Relaxed surfaces of FeRuNbAl (P4/nmm)

Miller indices refer to the conventional cell with roughly a = 4.2 Å, c = 6.0 Å. A slab's termination, or an adsorbate's site, needn't be the most stable one. Unless it was free, the lattice is the bulk crystal's, which may come from another functional.

A (100) slab (6 Al, 6 Fe, 6 Nb and 6 Ru atoms), relaxed in r2SCAN:
24
Lattice="4.2613 0 0 0 6.0196 0 0 0 25.4333" pbc="T T F"
Al 3.196 4.546 7.318
Nb 3.196 1.409 7.403
Ru 1.065 3.04 7.464
Fe 1.065 5.961 7.583
Fe 3.196 0.02 9.512
Al 1.065 1.47 9.52
Ru 3.196 2.983 9.507
Nb 1.065 4.586 9.51
Nb 3.196 1.426 11.648
Fe 1.065 0.001 11.669
Ru 1.065 3.004 11.656
Al 3.196 4.544 11.652
Al 1.065 1.476 13.781
Ru 3.196 3.015 13.777
Nb 1.065 4.593 13.785
Fe 3.196 6.019 13.764
Nb 3.196 1.434 15.923
Ru 1.065 3.036 15.926
Al 3.196 4.55 15.913
Fe 1.065 6 15.921
Fe 3.196 0.058 17.851
Ru 3.196 2.98 17.969
Nb 1.065 4.61 18.031
Al 1.065 1.473 18.115

A (112) slab (10 Al, 10 Fe, 10 Nb and 10 Ru atoms), relaxed in r2SCAN:
40
Lattice="6.0264 0 0 0 8.5178 0 0 0 23.4078" pbc="T T F"
Al 3.013 8.445 7.336
Al 3.013 4.307 7.389
Nb 0 8.425 7.414
Ru 1.557 2.142 7.535
Ru 4.469 2.142 7.535
Nb 0 4.32 7.491
Fe 1.533 6.362 7.624
Fe 4.494 6.362 7.624
Nb 3.013 6.322 9.52
Al 0 2.149 9.579
Nb 3.013 2.176 9.603
Fe 1.473 4.245 9.561
Fe 4.553 4.245 9.561
Al 0 6.349 9.57
Ru 1.494 8.515 9.565
Ru 4.532 8.515 9.565
Al 3.013 0.024 11.733
Fe 1.503 2.122 11.704
Fe 4.523 2.122 11.704
Nb 0 4.19 11.654
Al 3.013 4.221 11.675
Ru 1.502 6.381 11.704
Ru 4.524 6.381 11.704
Nb 0 0.055 11.754
Fe 1.473 -0.001 13.847
Fe 4.553 -0.001 13.847
Al 0 2.095 13.828
Nb 3.013 2.068 13.805
Ru 1.494 4.247 13.843
Ru 4.532 4.247 13.843
Al 0 6.413 13.838
Nb 3.013 6.441 13.888
Fe 1.533 6.4 15.784
Fe 4.494 6.4 15.784
Ru 1.557 2.103 15.873
Ru 4.469 2.103 15.873
Nb 0 8.443 15.917
Nb 0 4.338 15.993
Al 3.013 8.455 16.019
Al 3.013 4.318 16.072

A (111) slab (16 Al, 16 Fe, 16 Nb and 16 Ru atoms), relaxed in r2SCAN:
64
Lattice="7.3753 0 0 2.4511 11.001 0 0 0 25.5579" pbc="T T F"
Fe 5.491 0.78 7.771
Fe 9.185 9.104 7.774
Al 3.112 1.346 8.097
Al 8.056 6.932 8.067
Nb 1.865 4.112 8.23
Nb 6.855 9.696 8.154
Ru 0.682 1.917 8.749
Ru 6.873 4.78 8.779
Ru 5.631 7.414 8.788
Ru 4.254 10.221 8.769
Nb 5.454 2.504 9.281
Nb 3.054 7.9 9.287
Al 4.318 5.224 9.368
Al 9.196 10.736 9.506
Fe 4.302 0.28 10.122
Fe 3.044 3.057 10.096
Fe 1.868 5.727 10.09
Fe 7.994 8.545 10.116
Al 5.542 9.086 10.746
Nb 1.9 0.847 10.776
Al 7.984 3.574 10.779
Nb 6.819 6.36 10.781
Ru 6.731 1.392 11.428
Ru 5.503 4.117 11.423
Ru 4.285 6.865 11.426
Ru 3.07 9.598 11.427
Al 4.261 1.915 12.101
Nb 2.999 4.648 12.085
Al 1.809 7.408 12.094
Nb 7.918 10.138 12.081
Fe 1.827 2.471 12.785
Fe 7.974 5.219 12.784
Fe 6.754 7.977 12.774
Fe 5.526 10.724 12.773
Al 0.642 0.28 13.457
Nb 6.811 3.057 13.477
Al 5.545 5.788 13.464
Nb 4.355 8.547 13.473
Ru 5.546 0.803 14.13
Ru 4.284 3.597 14.131
Ru 3.068 6.331 14.132
Ru 9.226 9.079 14.135
Nb 3.003 1.348 14.782
Al 1.811 4.109 14.811
Nb 7.91 6.835 14.777
Al 6.744 9.621 14.778
Fe 0.6 1.915 15.436
Fe 6.734 4.65 15.441
Fe 5.485 7.468 15.468
Fe 4.309 10.139 15.462
Al 5.533 2.459 16.052
Al 3.035 7.971 16.19
Nb 4.299 5.296 16.271
Nb 9.275 10.691 16.277
Ru 4.22 0.277 16.809
Ru 3.099 2.975 16.789
Ru 1.722 5.781 16.769
Ru 7.856 8.415 16.779
Nb 5.488 9.084 17.328
Nb 7.874 3.5 17.404
Al 1.79 0.849 17.46
Al 6.673 6.263 17.491
Fe 6.787 1.414 17.787
Fe 5.543 4.091 17.784

A (001) slab (12 Al, 12 Fe, 12 Nb and 12 Ru atoms), relaxed in r2SCAN:
48
Lattice="6.0264 0 0 0 6.0264 0 0 0 32.8389" pbc="T T F"
Ru 3.013 1.507 7.653
Ru 3.013 4.52 7.653
Nb 1.518 0 8.922
Al 4.562 0 8.926
Al 1.465 3.013 8.926
Nb 4.509 3.013 8.922
Fe 0 1.507 10.386
Fe 3.013 1.507 10.38
Fe 0 4.52 10.386
Fe 3.013 4.52 10.38
Nb 4.522 0 11.822
Nb 1.504 3.013 11.822
Al 1.495 0 11.86
Al 4.531 3.013 11.86
Ru 0 1.507 13.406
Ru 3.013 1.507 13.399
Ru 0 4.52 13.406
Ru 3.013 4.52 13.399
Al 4.519 0 14.94
Al 1.507 3.013 14.94
Nb 1.508 0 14.987
Nb 4.518 3.013 14.987
Fe 0 1.507 16.422
Fe 3.013 1.507 16.417
Fe 0 4.52 16.422
Fe 3.013 4.52 16.417
Al 1.506 0 17.899
Nb 4.521 0 17.852
Nb 1.505 3.013 17.852
Al 4.52 3.013 17.899
Ru 0 1.507 19.44
Ru 3.013 1.507 19.433
Ru 0 4.52 19.44
Ru 3.013 4.52 19.433
Nb 1.509 0 21.017
Al 4.508 0 20.979
Al 1.518 3.013 20.979
Nb 4.517 3.013 21.017
Fe 0 1.507 22.459
Fe 3.013 1.507 22.453
Fe 0 4.52 22.459
Fe 3.013 4.52 22.453
Al 1.548 0 23.913
Nb 4.531 0 23.917
Nb 1.495 3.013 23.917
Al 4.478 3.013 23.913
Ru 0 1.507 25.186
Ru 0 4.52 25.186

A (113) slab (28 Al, 28 Fe, 28 Nb and 28 Ru atoms), relaxed in r2SCAN:
112
Lattice="6.0264 0 0 0 21.721 0 0 0 26.4709" pbc="T T F"
Ru 1.52 21.034 7.615
Ru 4.507 21.034 7.615
Al 0 1.334 7.837
Nb 3.013 1.33 7.902
Al 3.013 12.248 7.916
Nb 0 12.27 7.957
Fe 1.475 3.288 8.441
Fe 4.552 3.288 8.441
Fe 1.491 14.112 8.409
Fe 4.536 14.112 8.409
Al 0 5.352 8.532
Al 3.013 16.214 8.508
Nb 3.013 5.306 8.601
Nb 0 16.255 8.592
Ru 1.462 7.461 9.127
Ru 4.565 7.461 9.127
Ru 1.57 18.355 9.079
Ru 4.457 18.355 9.079
Al 0 9.589 9.402
Nb 3.013 9.583 9.433
Nb 0 20.472 9.491
Al 3.013 20.493 9.551
Fe 1.478 11.654 9.846
Fe 4.548 11.654 9.846
Fe 1.53 0.832 9.929
Fe 4.496 0.832 9.929
Nb 0 2.866 10.303
Al 3.013 2.88 10.346
Al 0 13.754 10.342
Nb 3.013 13.752 10.291
Ru 1.495 15.88 10.709
Ru 4.532 15.88 10.709
Ru 1.521 4.999 10.756
Ru 4.505 4.999 10.756
Al 3.013 7.11 11.145
Al 0 17.989 11.134
Nb 0 7.119 11.174
Nb 3.013 17.995 11.168
Fe 1.538 9.202 11.485
Fe 4.489 9.202 11.485
Fe 1.503 20.041 11.589
Fe 4.523 20.041 11.589
Nb 3.013 0.366 11.933
Nb 0 11.208 11.885
Al 3.013 11.248 11.909
Al 0 0.381 11.959
Ru 1.501 13.358 12.403
Ru 4.525 13.358 12.403
Ru 1.511 2.501 12.461
Ru 4.516 2.501 12.461
Al 0 4.611 12.886
Nb 3.013 4.635 12.91
Nb 0 15.508 12.882
Al 3.013 15.481 12.853
Fe 1.51 6.673 13.235
Fe 4.517 6.673 13.235
Fe 1.503 17.534 13.235
Fe 4.524 17.534 13.235
Al 0 8.735 13.585
Nb 3.013 8.711 13.561
Nb 0 19.559 13.589
Al 3.013 19.586 13.618
Ru 1.511 10.846 14.01
Ru 4.516 10.846 14.01
Ru 1.501 21.709 14.068
Ru 4.525 21.709 14.068
Al 0 12.965 14.512
Nb 3.013 12.98 14.538
Nb 0 2.138 14.586
Al 3.013 2.098 14.562
Fe 1.503 15.026 14.882
Fe 4.523 15.026 14.882
Fe 1.538 4.144 14.986
Fe 4.489 4.144 14.986
Nb 0 6.227 15.297
Al 3.013 6.236 15.326
Al 0 17.078 15.337
Nb 3.013 17.072 15.303
Ru 1.521 8.347 15.715
Ru 4.505 8.347 15.715
Ru 1.495 19.187 15.761
Ru 4.532 19.187 15.761
Al 3.013 10.466 16.125
Al 0 21.313 16.128
Nb 0 10.48 16.168
Nb 3.013 21.315 16.18
Fe 1.53 12.514 16.542
Fe 4.496 12.514 16.542
Fe 1.478 1.692 16.625
Fe 4.548 1.692 16.625
Al 3.013 14.574 16.92
Nb 3.013 3.763 17.038
Nb 0 14.595 16.98
Al 0 3.757 17.069
Ru 1.462 5.885 17.344
Ru 4.565 5.885 17.344
Ru 1.57 16.712 17.392
Ru 4.457 16.712 17.392
Al 0 7.994 17.939
Nb 3.013 8.04 17.87
Nb 0 18.812 17.879
Fe 1.475 10.058 18.03
Fe 4.552 10.058 18.03
Al 3.013 18.853 17.963
Fe 1.491 20.955 18.062
Fe 4.536 20.955 18.062
Nb 0 1.076 18.514
Al 3.013 1.098 18.555
Al 0 12.012 18.634
Nb 3.013 12.016 18.568
Ru 1.52 14.033 18.856
Ru 4.507 14.033 18.856
